Relaxed structures: amorphous Si59N25H16 at 2.550 g/cm³

A learned potential made each cell by melting and quenching, and DFT then relaxed it at 0 K.

A cell of the glass, at a fixed density (H18N28Si66), relaxed in r2SCAN+rVV10:
112
Lattice="11.3813 0 0 0 11.3813 0 0 0 11.3813" pbc="T T T"
Si 6 3.094 0.04
Si 5.928 6.143 0.075
Si 11.357 7.241 0.346
N 1.057 8.601 0.321
Si 0.358 1.612 0.373
Si 8.37 10.759 0.626
H 0.233 4.271 0.723
H 2.785 6.755 0.746
Si 2.711 8.224 0.715
N 0.505 11.284 0.674
N 6.352 4.641 0.793
H 6.139 8.578 1.015
H 5.52 6.961 1.23
N 5.647 2 1.299
H 8.554 6.006 1.257
Si 4.42 0.804 1.423
H 0.117 2.226 1.698
Si 6.545 9.82 1.671
N 5.124 10.769 2.047
H 3.878 9.604 2.132
Si 8.934 2.697 2.174
N 3.117 8.914 2.199
N 3.105 1.325 2.441
Si 0.18 11.023 2.384
Si 9.385 0.49 2.476
Si 2.348 4.49 2.52
Si 10.69 6.441 2.459
Si 6.386 4.667 2.598
Si 6.601 2.418 2.712
Si 9.972 4.37 3.412
Si 1.982 0.506 3.53
Si 4.349 5.141 3.452
Si 1.33 6.335 3.532
Si 9.342 8.062 3.47
Si 3.258 2.678 3.574
Si 2.808 8.107 3.65
Si 5.191 10.787 3.815
Si 7.238 9.517 3.875
Si 11.069 9.437 4.028
Si 5.224 1.68 4.42
Si 7.928 5.013 4.359
Si 8.277 0.095 4.508
Si 4.563 7.091 4.817
Si 3.31 10.683 5.086
Si 0.507 1.388 5.231
Si 11.24 3.61 5.251
Si 1.608 9.068 5.343
Si 8.53 7.01 5.383
Si 6.5 8.139 5.556
Si 10.235 10.992 5.555
Si 4.038 4.903 5.736
Si 0.853 6.795 5.772
Si 6.923 1.348 5.957
Si 7.387 3.626 6.253
Si 1.749 4.745 6.287
H 1.347 1.447 6.441
H 3.038 2.375 6.369
Si 5.044 0.076 6.719
Si 3.178 7.801 6.724
Si 9.611 3.851 6.951
Si 10.197 6.834 6.994
N 9.856 10.251 7.119
H 7.247 10.413 7.236
Si 5.175 9.09 7.269
H 2.322 11.167 7.323
Si 4.008 2.051 7.456
Si 5.353 4.057 7.463
H 0.9 9.587 7.644
N 10.001 5.352 7.806
H 7.597 6.87 8
H 10.264 7.913 7.987
Si 8.432 10.435 8.085
Si 11.138 10.281 8.248
N 9.98 2.99 8.384
N 0.146 0.598 8.493
Si 1.847 0.417 8.569
Si 2.037 4.999 8.573
Si 2.121 7.317 8.662
N 2.966 1.693 8.82
N 5.521 8.247 8.772
N 8.711 0.529 8.96
Si 10.182 1.482 9.09
Si 7.142 7.738 9.106
H 4.491 10.566 9.128
Si 10.442 4.456 9.204
N 8.195 9.12 9.218
Si 4.219 4.64 9.467
N 0.72 4.451 9.572
Si 4.149 7.636 9.692
H 6.256 0.362 9.78
N 10.782 9.791 9.848
N 2.016 10.612 9.833
Si 7.584 0.816 10.271
N 4.645 6.083 10.337
Si 3.659 10.456 10.332
Si 3.303 1.99 10.473
N 4.538 3.23 10.489
Si 9.348 9.136 10.513
N 9.422 4.698 10.605
N 7.263 6.794 10.563
N 7.484 2.523 10.652
N 10.327 1.984 10.766
N 9.837 7.533 10.947
Si 0.753 10.074 10.868
H 0.724 6.212 11.007
N 3.871 8.857 10.967
N 3.902 0.538 11.217
N 1.786 2.417 11.178
Si 1.346 4.101 11.151
H 2.555 4.935 11.245
Si 8.764 6.204 11.184
Si 9.037 3.111 11.273

A cell of the glass, at a fixed density (H18N28Si66), relaxed in r2SCAN+rVV10:
112
Lattice="11.3813 0 0 0 11.3813 0 0 0 11.3813" pbc="T T T"
Si 9.249 3.466 0.04
Si 11.013 1.931 0.059
Si 4.672 8.202 0.284
H 10.364 0.678 0.527
N 0.196 9.609 0.549
Si 7.172 10.202 0.474
Si 5.643 2.644 0.589
Si 1.754 2.493 0.73
N 2.665 10.926 0.861
Si 10.804 6.387 0.991
N 6.066 8.989 0.964
Si 9.979 9.296 1.127
Si 7.475 3.687 1.542
Si 2.914 7.309 1.463
N 4.903 1.415 1.584
Si 3.236 0.977 1.696
Si 6.902 5.902 1.72
N 9.931 7.696 1.706
Si 1.468 9.97 1.668
N 7.308 11.292 1.833
H 3.3 4.295 1.948
H 6.275 8.609 1.889
N 2.162 8.569 2.437
Si 5.772 0.243 2.53
H 4.928 10.421 2.545
N 9.715 10.163 2.551
Si 1.128 3.223 2.723
Si 8.602 7.129 2.677
Si 11.229 5.068 2.844
Si 3.407 5.471 2.856
N 0.851 10.794 3.042
Si 8.45 11.102 3.105
N 3.175 0.775 3.448
H 2.303 3.436 3.64
Si 5.549 5.751 3.567
Si 7.665 3.411 3.784
Si 10.895 9.977 3.767
Si 9.179 5.176 3.878
Si 2.918 8.579 3.975
Si 9.184 1.715 4.096
H 11.144 8.542 4.055
N 5.912 0.741 4.2
H 4.416 2.936 4.244
Si 5.113 7.903 4.235
Si 7.391 8.423 4.18
Si 1.916 11.338 4.263
Si 0.041 2.244 4.384
N 7.732 10.111 4.358
Si 4.381 1.49 4.522
H 1.099 7.285 4.66
H 10.467 10.612 5.025
Si 0.437 4.527 5.126
Si 2.55 5.562 5.078
N 2.036 7.368 5.099
N 2.437 9.875 5.053
N 0.987 1.019 5.214
Si 6.724 11.063 5.344
Si 6.446 4.697 5.487
Si 9.903 5.304 6.08
Si 7.216 7.02 6.105
N 3.976 1.194 6.178
N 5.523 10.16 6.178
H 9.9 8.513 6.262
Si 1.883 8.787 6.31
Si 8.975 1.542 6.363
Si 4.208 4.61 6.495
N 7.678 0.402 6.592
Si 5.319 8.399 6.559
H 0.443 8.986 6.585
Si 8.305 3.799 6.816
Si 0.741 0.984 6.884
Si 9.341 7.316 6.954
Si 4.592 11.239 7.114
N 10.433 1.043 7.23
Si 3.344 2.502 7.166
H 1.26 11.093 7.459
N 1.652 2.297 7.587
H 3.395 10.649 7.723
H 3.408 6.518 7.937
Si 3.067 7.965 8.115
Si 7.37 11.348 8.227
H 11.253 4.096 8.297
N 5.683 0.252 8.419
N 4.235 2.479 8.637
Si 4.866 4.135 8.718
Si 7.183 4.34 8.699
Si 6.462 8.511 8.697
N 7.752 9.719 8.71
Si 10.162 0.733 8.91
Si 0.796 3.093 8.891
N 8.452 1.01 9.114
Si 10.133 7.267 9.117
Si 1.016 7.702 9.312
N 10.505 10.487 9.403
Si 5.093 1.338 9.572
N 11.2 1.857 9.693
Si 4.242 9.229 9.69
Si 9.162 9.385 9.693
H 2.412 0.776 9.796
Si 7.251 6.406 9.787
Si 7.848 2.443 9.921
Si 0.55 9.79 10.202
Si 2.62 10.841 10.459
H 4.272 0.713 10.615
N 6.343 1.909 10.566
Si 1.993 4.264 10.645
Si 9.376 5.684 10.647
H 6.505 10.848 10.734
Si 4.285 4.333 10.944
Si 1.416 6.488 11.239
Si 5.544 6.176 11.295
N 8.74 9.656 11.371

A cell of the glass, at a fixed density (H18N28Si66), relaxed in r2SCAN+rVV10:
112
Lattice="11.3813 0 0 0 11.3813 0 0 0 11.3813" pbc="T T T"
N 8.601 0.869 0.001
Si 9.577 8.064 0.333
Si 6.779 5.591 0.384
Si 4.948 9 0.415
Si 1.399 4.383 0.476
Si 3.415 7.287 0.477
H 10.284 3.059 0.713
Si 3.587 3.586 0.662
N 9.629 9.769 0.843
N 1.818 10.45 0.804
H 6.336 0.995 1.334
Si 7.796 1.159 1.511
H 0.819 2.077 1.699
Si 9.603 3.48 1.948
N 7.972 2.852 1.95
Si 9.839 6.131 1.983
H 4.391 0.718 2.328
Si 1.212 10.309 2.375
Si 9.654 10.384 2.45
Si 0.983 5.395 2.498
Si 6.052 5.857 2.466
Si 2.255 7.408 2.466
Si 5.826 8.145 2.46
N 0.924 8.6 2.614
N 11.129 11.247 2.614
N 8.251 11.36 2.721
Si 4.299 4.357 2.76
H 7.228 8.54 2.755
Si 0.18 1.539 2.949
H 5.905 10.238 2.929
N 5.408 3.053 3.203
N 10.287 2.631 3.312
Si 7.059 3.417 3.323
Si 10.96 7.837 3.343
Si 4.731 1.506 3.517
N 9.691 8.998 3.487
N 2.363 10.95 3.468
N 7.188 5.097 3.556
Si 6.936 10.876 3.777
Si 4.015 8.018 3.936
Si 8.635 5.863 4.013
N 1.125 4.662 4.092
N 5.992 0.751 4.419
Si 1.878 0.982 4.395
N 3.349 1.872 4.451
Si 2.835 4.815 4.635
N 7.801 2.781 4.733
Si 3.041 9.881 4.653
Si 9.486 3.032 4.821
N 9.711 4.768 4.825
N 11.247 7.104 4.865
Si 8.764 8.745 4.916
N 8.076 7.178 4.959
Si 11.295 5.371 5.118
H 1.767 9.182 5.053
N 7.567 9.963 5.097
Si 6.67 1.825 5.587
Si 3.614 2.922 5.825
H 5.87 5.91 5.791
Si 3.057 6.872 5.757
Si 0.859 7.91 6.105
H 9.673 8.852 6.054
N 10.104 2.195 6.168
N 5.307 2.66 6.249
Si 7.015 6.727 6.248
H 11.109 2.246 6.333
H 0.316 5.025 6.497
Si 1.73 0.574 6.655
N 7.629 0.925 6.657
Si 3.665 10.625 6.746
H 6.498 8.001 6.824
Si 7.491 10.563 6.752
Si 0.468 9.969 7.202
Si 9.196 1.254 7.314
N 7.863 5.804 7.447
Si 5.392 3.103 7.938
Si 9.578 10.365 7.893
Si 3.184 7.064 8.035
Si 11.275 7.038 8.092
Si 5.598 10.51 8.144
H 11.197 1.355 8.214
Si 3.106 3.584 8.198
Si 2.478 9.344 8.313
Si 9.057 6.626 8.444
H 3.416 0.687 8.5
Si 6.696 4.947 8.461
Si 1.522 5.38 8.609
N 8.906 2.115 8.766
H 9.609 2.817 8.979
Si 5.112 6.541 9.115
Si 2.623 1.645 9.292
Si 5.762 1.2 9.358
H 3.323 4.528 9.446
N 9.033 10.018 9.535
Si 0.367 1.427 9.584
Si 5.929 8.673 9.682
Si 8.255 8.435 9.803
N 2.532 10.141 9.87
Si 0.246 3.753 9.957
Si 7.849 1.809 10.09
Si 9.702 5.047 10.055
Si 0.051 7.989 10.291
Si 7.669 4.074 10.405
N 11.202 0.027 10.455
Si 1.664 6.431 10.724
Si 0.985 10.105 10.694
Si 9.596 10.904 10.908
Si 4.102 1.495 11.055
Si 4.596 5.461 11.122
H 7.154 6.907 11.175
H 10.049 5.769 11.329
Si 3.348 10.653 11.38

A cell of the glass, at a fixed density (H18N28Si67), relaxed in r2SCAN+rVV10:
113
Lattice="11.4282 0 0 0 11.4282 0 0 0 11.4282" pbc="T T T"
Si 10.963 3.621 0.072
Si 3.423 4.136 0.099
N 1.312 9.411 0.348
Si 1.6 5.691 0.541
Si 0.726 11.061 0.605
H 1.619 2.162 0.677
H 8.08 2.662 0.745
Si 7.461 4.782 0.765
H 10.601 2.43 0.878
Si 6.954 10.969 0.867
H 1.924 0.393 0.988
Si 4.526 2.315 1.007
Si 4.605 11.323 1.017
N 0.235 4.827 1.299
Si 9.58 8.428 1.251
N 2.242 7.038 1.478
Si 3.964 7.165 1.628
Si 1.219 8.42 1.754
H 6.542 9.093 1.776
H 11.286 11.054 1.795
N 11.082 7.7 1.88
Si 8.112 6.66 1.983
H 4.551 5.931 2.165
Si 8.698 10.307 2.347
Si 10.983 6.01 2.433
H 9.532 0.098 2.519
N 5.355 2.438 2.556
N 4.14 11.159 2.637
H 10.095 2.609 2.837
N 4.311 8.435 2.752
H 1.106 2.117 2.853
H 3.914 4.496 2.894
Si 6.669 3.593 2.955
N 9.351 5.912 3.014
N 6.787 7.029 3.049
Si 6.005 8.535 3.037
N 1.736 9.459 3.115
Si 3.436 9.777 3.372
Si 4.605 1.196 3.532
H 0.402 5.926 3.637
H 10.702 10.134 3.825
Si 1.876 2.631 4.021
N 7.768 2.666 4.019
Si 2.962 4.597 4.009
Si 9.512 2.69 4.185
Si 6.278 5.804 4.206
N 3.165 1.528 4.413
N 6.347 9.46 4.431
Si 0.617 9.904 4.397
Si 8.101 9.699 4.536
Si 2.31 6.72 4.604
N 5.772 0.76 4.686
Si 9.276 5.632 4.723
N 10.04 4.135 4.982
N 3.793 10.251 5.031
N 10.047 1.329 5.193
N 1.12 11.344 5.232
Si 7.014 1.751 5.344
N 7.667 5.674 5.261
Si 5.516 10.629 5.333
N 0.872 2.715 5.42
H 0.492 8.8 5.377
Si 2.818 0.188 5.453
Si 4.389 6.692 5.649
Si 8.779 0.252 5.694
Si 0.202 1.221 5.907
Si 4.133 4.412 6.013
Si 11.36 4.009 6.093
Si 1.008 6.041 6.389
Si 8.582 8.357 6.448
Si 6.087 3.363 6.77
Si 7.365 5.235 6.943
Si 10.261 6.783 6.905
N 5.954 10.84 7.039
N 3.255 0.398 7.099
H 1.272 10.097 7.379
Si 9.422 10.279 7.388
Si 4.494 8.186 7.508
N 0.658 1.358 7.637
N 10.544 3.579 7.625
Si 6.748 7.4 7.729
Si 4.371 10.625 7.81
Si 2.345 1.545 8.023
Si 3.07 3.825 7.979
Si 9.398 4.853 8.094
Si 7.326 11.059 8.174
Si 0.169 10.059 8.359
H 8.145 2.806 8.554
Si 1.753 5.697 8.569
Si 11.146 2.389 8.698
Si 5.212 3.574 8.899
Si 10.767 8.032 8.984
Si 8.339 1.488 9.216
Si 3.208 7.43 9.337
N 10.044 1.27 9.386
H 2.047 10.216 9.444
N 2.63 1.173 9.705
Si 4.085 0.184 9.893
Si 6.88 7.727 10.007
N 0.535 3.025 10.119
Si 10.81 11.288 10.119
Si 0.143 6.238 10.166
Si 7.306 9.925 10.245
Si 5.555 1.897 10.416
Si 9.417 4.976 10.488
Si 9.525 9.34 10.507
Si 2.552 9.374 10.569
Si 2.05 2.465 10.718
H 7.955 6.918 10.683
Si 5.509 4.914 10.777
Si 4.877 7.098 10.88
N 3.854 10.425 11.158
Si 7.614 1.511 11.341

A cell of the glass, at a fixed density (H18N28Si66), relaxed in r2SCAN+rVV10:
112
Lattice="11.3813 0 0 0 11.3813 0 0 0 11.3813" pbc="T T T"
Si 3.011 3.526 0.091
Si 0.78 7.042 0.063
Si 9.817 6.725 0.206
Si 2.209 1.397 0.348
H 4.561 10.525 0.275
Si 4.409 0.595 0.55
N 5.388 8.381 0.768
Si 3.751 7.839 0.894
H 2.89 9.041 0.944
Si 9.91 2.387 1.343
Si 10.515 4.642 1.304
H 4.722 5.446 1.273
Si 8.105 10.19 1.337
H 9.563 10.43 1.294
Si 7.637 1.847 1.479
Si 4.31 4.146 1.839
N 7.31 0.184 2.09
N 1.738 1.495 2.059
Si 1.611 6.623 2.244
Si 8.716 7.299 2.176
N 7.737 8.761 2.157
N 4.528 0.909 2.304
N 3.328 6.887 2.311
Si 6.464 3.641 2.398
Si 6.084 8.503 2.358
H 0.208 10.89 2.38
Si 0.393 2.386 2.764
Si 5.876 0.053 3.006
Si 2.958 0.813 3.043
Si 7.157 5.8 3.039
H 3.452 4.203 3.061
Si 0.69 4.671 3.083
N 5.862 7.026 3.214
N 5.39 9.8 3.269
N 2.673 10.508 3.26
H 9.513 0.173 3.454
Si 0.977 10.248 3.474
Si 0.584 8.09 3.744
Si 4.265 6.802 3.793
Si 9.755 7.911 4.175
Si 3.905 9.689 4.168
N 11.2 1.959 4.367
Si 6.276 2.599 4.45
H 9.006 9.182 4.378
N 6.086 0.881 4.507
H 8.571 2.161 4.462
Si 9.649 1.136 4.56
N 2.623 1.553 4.585
H 4.619 3.085 4.57
N 3.553 8.098 4.651
Si 8.185 5.168 5.02
N 0.577 10.953 5.029
N 4.438 5.609 5.067
Si 1.066 1.205 5.289
Si 0.349 5.268 5.317
Si 2.058 7.817 5.506
Si 3.667 2.448 5.582
N 4.162 10.47 5.65
N 1.802 6.141 5.827
Si 5.419 0.203 5.927
Si 5.99 5.754 5.903
H 10.416 9.077 5.907
Si 9.85 6.447 5.984
N 9.423 0.246 6.072
H 0.256 4.017 6.122
Si 10.753 10.472 6.165
Si 6.942 3.736 6.282
Si 3.231 5.331 6.313
N 2.797 3.674 6.36
N 4.617 1.54 6.682
N 1.097 1.563 6.975
N 2.305 8.699 6.977
N 6.564 10.884 6.958
H 8.831 9.115 7.094
Si 8.076 0.351 7.239
Si 3.584 9.845 7.176
H 7.933 7.22 7.302
Si 6.459 7.387 7.439
Si 1.833 2.975 7.644
N 0.184 10.406 7.65
Si 7.833 2.585 7.97
Si 5.786 9.59 8.036
Si 10.778 7.19 8.098
Si 0.922 8.868 8.056
N 2.895 11.146 8.082
Si 1.233 0.269 8.153
Si 3.97 1.101 8.227
Si 3.603 5.907 8.599
Si 8.76 9.288 8.56
N 3.037 2.413 8.749
N 8.51 10.97 8.701
H 8.807 5.909 8.794
Si 0.335 4.036 8.993
H 5.083 0.706 9.108
H 7.638 8.427 9.138
Si 1.257 6.192 9.242
Si 9.597 3.208 9.362
Si 3.988 3.739 9.416
Si 6.235 3.314 9.548
Si 5.733 6.729 9.517
Si 10.206 8.457 10.017
Si 8.702 5.248 10.148
Si 7.948 0.052 10.25
Si 0.671 0.282 10.395
Si 0.984 9.25 10.388
Si 6.152 8.894 10.593
Si 9.956 1.262 10.738
Si 6.338 1.552 10.943
Si 6.57 5.094 10.982
H 3.394 7.042 11.075
N 7.475 9.969 11.11
Si 0.944 4.426 11.199

A cell of the glass, at a fixed density (H18N28Si66), relaxed in r2SCAN+rVV10:
112
Lattice="11.3813 0 0 0 11.3813 0 0 0 11.3813" pbc="T T T"
Si 2.681 5.83 0.013
Si 4.728 4.67 0.068
Si 0.387 1.127 0.206
Si 8.986 2.337 0.345
Si 8.689 5.248 0.299
Si 10.812 6.103 0.789
Si 5.342 8.388 0.752
Si 2.139 2.409 1.084
Si 1.164 4.58 1.153
N 10.917 0.015 1.257
N 8.689 3.767 1.275
Si 7.762 10.181 1.26
Si 4.339 10.491 1.345
Si 3.177 7.652 1.355
Si 0.185 9.764 1.375
Si 9.246 0.422 1.615
Si 6.154 0.46 1.603
Si 8.265 6.826 1.905
Si 10.295 7.964 2.143
Si 2.356 9.717 2.304
Si 4.955 4.374 2.406
Si 6.836 8.489 2.455
Si 3.539 2.588 2.976
Si 8.647 4.051 2.984
Si 3.865 6.318 3.136
N 8.711 0.945 3.217
H 4.302 1.323 3.173
N 8.702 5.748 3.228
Si 1.786 5.33 3.25
Si 6.983 1.193 3.596
Si 6.617 3.473 3.81
H 0.936 6.571 3.813
H 11.2 1.034 3.903
N 9.922 3.331 3.903
N 10.243 7.887 3.897
Si 9.893 1.641 4.206
N 1.2 4.195 4.392
Si 9.253 6.602 4.586
Si 6.221 8.939 4.562
Si 2.297 9.133 4.571
Si 0.372 7.871 4.654
H 9.72 10.288 4.677
Si 2.212 2.859 4.847
H 1.515 1.547 4.875
Si 4.228 7.795 4.857
Si 10.979 4.11 4.975
Si 6.628 11.05 5.354
H 3.844 0.012 5.516
N 10.361 5.619 5.468
Si 8.903 10.954 5.721
N 9.369 1.254 5.809
H 2.591 6.263 5.768
Si 6.168 4.336 5.914
Si 7.549 7.515 5.869
N 1.842 9.96 6.078
Si 5.505 6.471 6.31
N 11.232 3.161 6.369
H 5.061 3.507 6.407
N 0.126 7.791 6.355
N 2.624 3.238 6.496
H 4.78 1.599 6.603
Si 3.16 10.863 6.719
Si 10.996 6.252 6.947
Si 10.335 1.889 7.05
H 8.945 4.732 7.1
Si 1.157 8.844 7.215
N 9.252 10.163 7.225
Si 1.183 3.692 7.334
Si 2.491 6.25 7.256
Si 3.711 2.24 7.419
N 0.996 5.382 7.505
N 4.319 9.744 7.462
Si 5.83 10.576 7.524
N 11.326 0.619 7.615
Si 8.35 8.762 7.608
N 2.747 0.783 7.794
Si 7.634 4.564 7.753
H 6.816 9.315 7.777
N 2.377 7.858 7.868
H 9.971 6.405 7.981
H 7.322 1.436 8.073
Si 4.487 5.804 8.275
Si 10.477 10.693 8.305
N 9.654 2.464 8.51
N 0.398 9.591 8.522
Si 1.27 1.094 8.621
Si 3.673 8.615 8.704
Si 7.971 2.558 8.8
N 1.029 2.812 8.826
H 5.922 3.196 9.066
Si 4.469 3.534 9.21
N 4.625 7.291 9.277
H 0.264 7.135 9.397
Si 10.848 3.13 9.562
H 9.827 10.93 9.613
H 10.702 4.593 9.696
Si 7.621 5.926 9.702
Si 8.679 8.014 9.742
Si 6.032 11.232 9.708
N 2.925 9.701 9.835
H 2.254 6.055 9.985
Si 1.245 9.974 9.973
N 1.038 0.307 10.169
N 7.731 2.423 10.514
Si 10.908 7.731 10.529
Si 3.88 11.016 10.536
Si 5.608 6.652 10.619
Si 7.053 9.42 10.653
Si 3.79 2.005 10.817
N 10.609 2.317 11.048
Si 6.18 1.746 11.051
N 0.375 9.127 11.149
